Relaxed surfaces of MnCo3Ge2 (P-3m1)

Miller indices refer to the conventional cell with roughly a = 4.0 Å, c = 5.2 Å. A slab's termination, or an adsorbate's site, needn't be the most stable one. Unless it was free, the lattice is the bulk crystal's, which may come from another functional.

A (0001) slab (9 Co, 6 Ge and 3 Mn atoms, net moment 19.3 μB), relaxed in r2SCAN with the first 6 atoms held:
18
Lattice="4.0182 0 0 -2.0091 3.4798 0 0 0 28.3738" pbc="T T F"
Ge 2.009 1.16 12.165
Co 0 2.32 12.78
Mn 0 0 13.696
Co 2.009 1.16 14.611
Ge 0 2.32 15.226
Co 0 0 16.208
Ge 2.009 1.16 7.208
Co 0 2.32 7.861
Mn 0 0 8.597
Co 2.009 1.16 9.648
Ge 0 2.32 10.226
Co 0 0 11.181
Ge 2.009 1.16 17.25
Co 0 2.32 17.865
Mn 0 0 18.702
Co 2.009 1.16 19.729
Ge 0 2.32 20.407
Co 0 0 21.106

A (10-13) slab (42 Co, 28 Ge and 14 Mn atoms, net moment 95 μB), relaxed in r2SCAN:
84
Lattice="8.0363 0 0 2.0091 11.5861 0 0 0 24.8453" pbc="T T F"
Co 8.035 1.253 7.309
Ge 2.065 2.62 7.441
Ge 5.97 2.619 7.447
Co 8.035 3.86 7.633
Co 4.018 3.957 7.635
Mn 1.987 5.417 7.9
Mn 6.048 5.415 7.903
Ge 2.032 8.074 8.137
Ge 6.001 8.068 8.118
Co 4.018 6.883 8.424
Co 8.033 6.939 8.432
Co 4.04 9.477 8.594
Co 8.013 9.473 8.607
Ge 2.01 10.927 8.879
Ge 6.024 11.026 8.898
Co 1.957 0.726 8.988
Co 6.078 0.723 8.996
Mn 4.018 2.143 9.292
Mn 8.035 2.244 9.489
Co 2.022 3.629 9.73
Co 6.013 3.626 9.736
Ge 4.018 4.94 9.786
Ge 8.035 4.947 9.753
Co 2.003 6.359 10.23
Co 6.032 6.353 10.234
Co 2.006 9.151 10.537
Co 6.033 9.163 10.53
Ge 4.023 7.827 10.589
Ge 8.033 7.824 10.611
Mn 4.019 10.623 10.826
Mn 8.036 10.63 10.847
Co 4.017 0.466 11.138
Co 8.038 0.453 11.154
Ge 2.015 1.773 11.226
Ge 6.021 1.768 11.234
Co 4.018 3.237 11.693
Co 8.035 3.266 11.748
Ge 2.01 4.714 12.089
Ge 6.026 4.709 12.097
Co 4.019 6.02 12.146
Co 8.035 6.023 12.167
Mn 2.009 7.495 12.423
Mn 6.027 7.495 12.423
Co 4.019 8.967 12.678
Co 8.036 8.969 12.699
Ge 6.029 10.281 12.748
Ge 2.008 10.275 12.756
Co 2.011 0.138 13.097
Co 6.027 0.167 13.152
Ge 4.025 1.635 13.611
Ge 8.03 1.63 13.619
Co 6.028 2.937 13.707
Co 2.008 2.951 13.691
Mn 4.018 4.36 13.999
Mn 8.035 4.367 14.019
Ge 4.022 7.166 14.234
Co 2.013 5.839 14.309
Co 6.022 5.827 14.315
Ge 8.031 7.163 14.256
Co 2.015 8.63 14.615
Co 6.022 8.636 14.611
Ge 4.019 10.043 15.092
Ge 8.037 10.049 15.059
Co 1.996 11.361 15.115
Co 6.042 11.363 15.109
Mn 2.011 1.16 15.356
Mn 6.027 1.26 15.553
Co 3.967 2.68 15.849
Co 8.089 2.677 15.857
Ge 6.03 3.963 15.947
Ge 2.008 4.063 15.966
Co 4.042 5.517 16.238
Co 8.015 5.512 16.252
Co 4.021 8.051 16.413
Co 8.036 8.107 16.422
Ge 1.986 6.916 16.708
Ge 6.053 6.922 16.728
Mn 2.032 9.572 16.945
Mn 6.007 9.575 16.943
Co 8.037 11.032 17.21
Co 4.019 11.129 17.212
Ge 4.076 0.784 17.398
Ge 7.98 0.783 17.404
Co 2.01 2.151 17.537
